Relaxed structures: P-43m Cu3TaTe4(110) on I-42d CuInSe2(110)

2 cells of Cu3TaTe4(110) on 2 of CuInSe2(110), with [1-10] along [1-10]; the film is strained by −1.7% and −2.1% in the plane and +1.5% along its normal. The learned potential PET-MAD placed the film on the substrate, for up to three pairs of terminations. DFT then relaxed up to 6 Å on each side of the interface, with the rest of the substrate held and the rest of the film rigid, and the same atoms of each slab alone.

The interface (58 Cu, 22 In, 44 Se, 12 Ta and 48 Te atoms), relaxed in r2SCAN+rVV10:
184
Lattice="4.7131 6.689 0 -9.4933 6.689 0 0 0 61.44" pbc="T T F"
Se -6.941 7.616 6.574
Se 0.162 7.616 6.574
Se -2.388 4.078 6.741
Se -4.778 10.767 6.741
In -9.012 6.515 7.445
In -1.908 6.515 7.445
Cu -6.826 9.763 7.462
Cu 0.277 9.763 7.462
Cu -6.184 6.815 8.683
Cu 0.919 6.815 8.683
Se -5.91 4.343 8.786
Se 1.193 4.343 8.786
In -1.187 3.265 8.888
In -3.577 9.954 8.888
Se -3.761 7.378 9.018
Se 3.342 7.378 9.018
Se -7.209 7.451 10.787
Se -0.106 7.451 10.787
In -4.744 3.377 10.91
In 2.359 3.377 10.91
Cu -2.399 6.683 10.894
Cu 4.705 6.683 10.894
Se -2.302 4.273 11.044
Se -4.692 10.962 11.044
Se -1.115 0.937 12.835
Se -3.506 7.626 12.835
Cu -1.195 3.345 12.958
In -5.942 6.689 12.958
In 1.161 6.689 12.958
Cu -3.585 10.034 12.958
Se 1.099 4.08 13.082
Se -1.291 10.769 13.082
Se -2.453 4.08 14.88
Se -4.843 10.769 14.88
In 0 0 15.004
Cu -4.747 3.344 15.004
Cu 2.357 3.344 15.004
In -2.39 6.689 15.004
Se -7.057 7.626 15.127
Se 0.046 7.626 15.127
Se -5.862 4.282 16.926
Se 1.241 4.282 16.926
In -1.195 3.345 17.05
Cu -5.942 6.689 17.05
Cu 1.161 6.689 17.05
In -3.585 10.034 17.05
Se -3.648 7.424 17.173
Se 3.455 7.424 17.173
Se -7.199 7.424 18.972
Se -0.096 7.424 18.972
Cu 0 0 19.095
In -4.747 3.344 19.095
In 2.357 3.344 19.095
Cu -2.39 6.689 19.095
Se -2.31 4.282 19.219
Se -4.701 10.971 19.219
Se -1.115 0.937 21.017
Se -3.506 7.626 21.017
Cu -1.195 3.345 21.141
In -5.942 6.689 21.141
In 1.161 6.689 21.141
Cu -3.585 10.034 21.141
Se 1.099 4.08 21.265
Se -1.291 10.769 21.265
Se -2.457 4.077 23.044
Se -4.834 10.761 23.064
Cu -4.75 3.362 23.193
In -2.402 6.681 23.187
In 4.704 6.682 23.178
Cu -7.134 10.023 23.193
Se -7.068 7.613 23.326
Se 0.032 7.642 23.305
Se 1.191 4.356 25.04
Se -5.78 4.367 25.125
In -1.226 3.364 25.237
In -3.447 10.058 25.18
Cu 1.134 6.776 25.274
Se 3.436 7.444 25.32
Se -3.751 7.459 25.3
Cu -6.13 6.803 25.422
Cu -2.251 6.374 26.703
In -6.931 9.633 26.681
Cu -9.332 6.749 27.093
In 0.112 9.797 27.113
Se -0.14 7.25 27.231
Se -4.774 11.007 27.234
Se -2.255 4.178 27.463
Se -7.097 7.312 27.524
Cu -3.637 10.692 29.249
Te -5.866 4.513 29.299
Cu 0.993 7.213 29.275
Te 3.482 7.531 29.267
Te -2.438 4.25 31.415
Te -0.338 7.493 31.405
Ta 2.211 8.324 31.448
Te -5.019 10.715 31.384
Cu 4.538 6.607 31.459
Te -7.29 7.595 31.487
Cu -0.141 10.07 31.455
Ta -2.532 11.682 31.523
Te 1.061 4.114 33.49
Cu 0.953 6.689 33.526
Te -3.684 7.434 33.494
Cu -1.382 3.311 33.57
Cu -6.137 6.661 33.588
Te 3.41 7.424 33.637
Cu -3.744 9.998 33.553
Te -1.294 10.78 33.673
Cu 2.2 3.317 35.67
Te -2.668 4.093 35.668
Ta -0.173 4.98 35.669
Cu -2.547 6.662 35.67
Te -7.415 7.438 35.668
Te -0.166 7.626 35.67
Ta -4.919 8.325 35.669
Te -4.912 10.971 35.67
Te 3.424 7.455 37.732
Te -1.323 10.8 37.732
Cu -1.386 3.335 37.787
Te 1.067 4.107 37.844
Cu -6.133 6.68 37.787
Cu 0.971 6.676 37.791
Te -3.679 7.452 37.844
Cu -3.776 10.021 37.791
Te -2.522 4.282 39.909
Cu 4.556 6.662 39.91
Te -0.312 7.438 39.907
Te -7.269 7.626 39.909
Ta 2.184 8.325 39.908
Cu -0.19 10.006 39.91
Te -5.059 10.782 39.907
Ta -2.563 11.669 39.908
Cu -1.386 3.332 42.031
Te 1.067 4.111 41.972
Cu -6.132 6.676 42.031
Cu 0.97 6.68 42.026
Te -3.679 7.455 41.972
Cu -3.776 10.024 42.026
Te 3.424 7.452 42.084
Te -1.323 10.796 42.084
Cu 2.2 3.317 44.149
Te -2.668 4.093 44.147
Ta -0.173 4.98 44.147
Cu -2.547 6.662 44.149
Te -7.415 7.438 44.147
Te -0.166 7.626 44.149
Ta -4.919 8.325 44.147
Te -4.912 10.971 44.149
Te 3.424 7.455 46.211
Te -1.323 10.8 46.211
Cu -1.386 3.335 46.265
Te 1.067 4.107 46.323
Cu -6.133 6.68 46.265
Cu 0.971 6.676 46.27
Te -3.679 7.452 46.323
Cu -3.776 10.021 46.27
Te -2.522 4.282 48.388
Cu 4.556 6.662 48.388
Te -0.312 7.438 48.386
Te -7.269 7.626 48.388
Ta 2.184 8.325 48.386
Cu -0.19 10.006 48.388
Te -5.059 10.782 48.386
Ta -2.563 11.669 48.386
Cu -1.359 3.331 50.489
Te 1.087 4.128 50.47
Cu -6.105 6.675 50.489
Cu 0.941 6.715 50.529
Te -3.66 7.473 50.47
Cu -3.806 10.06 50.529
Te 3.412 7.449 50.559
Te -1.334 10.793 50.559
Te -2.731 4.075 52.545
Te -7.478 7.419 52.545
Ta -0.171 4.996 52.645
Ta -4.918 8.341 52.645
Cu 2.201 3.322 52.672
Cu -2.546 6.667 52.672
Te -0.137 7.605 52.703
Te -4.884 10.95 52.703
Cu -1.199 3.187 54.279
Cu -5.945 6.532 54.279
Te 1.028 4.066 54.863
Te -3.719 7.41 54.863

The strained slab of P-43m Cu3TaTe4(110) alone (36 Cu, 12 Ta and 48 Te atoms), relaxed in r2SCAN+rVV10:
96
Lattice="4.7131 6.689 0 -9.4933 6.689 0 0 0 40.32" pbc="T T F"
Te 3.403 7.445 7.348
Te -1.349 10.782 7.347
Cu 1.153 6.601 7.883
Cu -3.6 9.943 7.885
Te -2.51 4.254 9.499
Cu 4.549 6.661 9.537
Te -7.252 7.596 9.497
Cu -0.201 10.002 9.537
Ta 2.186 8.335 9.562
Ta -2.562 11.677 9.562
Te -0.372 7.422 9.65
Te -5.122 10.77 9.652
Te 1.054 4.101 11.625
Te -3.693 7.446 11.625
Cu -1.416 3.352 11.66
Cu -6.162 6.694 11.66
Cu 1.006 6.672 11.7
Te 3.443 7.467 11.734
Cu -3.742 10.017 11.699
Te -1.305 10.81 11.734
Cu 2.197 3.316 13.802
Te -2.671 4.092 13.8
Ta -0.175 4.979 13.8
Cu -2.55 6.661 13.802
Te -7.418 7.436 13.8
Te -0.168 7.625 13.802
Ta -4.922 8.324 13.8
Te -4.915 10.97 13.802
Cu -1.389 3.334 15.918
Cu -6.136 6.679 15.918
Cu 0.968 6.675 15.923
Te 3.421 7.454 15.864
Cu -3.779 10.02 15.923
Te -1.326 10.799 15.864
Te 1.065 4.106 15.976
Te -3.682 7.45 15.976
Te -2.525 4.281 18.041
Cu 4.553 6.661 18.041
Te -0.315 7.436 18.039
Te -7.271 7.625 18.041
Ta 2.181 8.324 18.04
Cu -0.193 10.005 18.041
Te -5.061 10.781 18.039
Ta -2.565 11.668 18.04
Te 1.064 4.11 20.104
Te -3.682 7.454 20.104
Cu -1.388 3.331 20.162
Cu -6.135 6.675 20.162
Cu 0.967 6.679 20.158
Te 3.421 7.45 20.215
Cu -3.779 10.023 20.158
Te -1.325 10.795 20.215
Cu 2.197 3.316 22.281
Te -2.671 4.092 22.278
Ta -0.175 4.979 22.279
Cu -2.55 6.661 22.281
Te -7.418 7.436 22.278
Te -0.168 7.625 22.281
Ta -4.922 8.324 22.279
Te -4.915 10.97 22.281
Te 3.421 7.454 24.343
Te -1.326 10.799 24.343
Cu -1.389 3.334 24.397
Cu -6.136 6.679 24.397
Cu 0.968 6.675 24.402
Cu -3.779 10.02 24.402
Te 1.065 4.106 24.455
Te -3.682 7.45 24.455
Te -2.525 4.281 26.52
Cu 4.553 6.661 26.52
Te -0.315 7.436 26.518
Te -7.271 7.625 26.52
Ta 2.181 8.324 26.518
Cu -0.193 10.005 26.52
Te -5.061 10.781 26.518
Ta -2.565 11.668 26.518
Cu -1.361 3.33 28.621
Te 1.084 4.127 28.602
Cu -6.108 6.674 28.621
Te -3.663 7.472 28.602
Cu 0.938 6.714 28.661
Te 3.41 7.448 28.691
Cu -3.809 10.059 28.661
Te -1.337 10.792 28.691
Te -2.734 4.074 30.676
Te -7.481 7.418 30.676
Cu 2.198 3.321 30.804
Ta -0.174 4.995 30.776
Cu -2.549 6.666 30.804
Te -0.14 7.604 30.834
Ta -4.92 8.339 30.776
Te -4.886 10.949 30.834
Cu -1.202 3.186 32.411
Cu -5.948 6.531 32.411
Te 1.025 4.064 32.995
Te -3.721 7.409 32.995
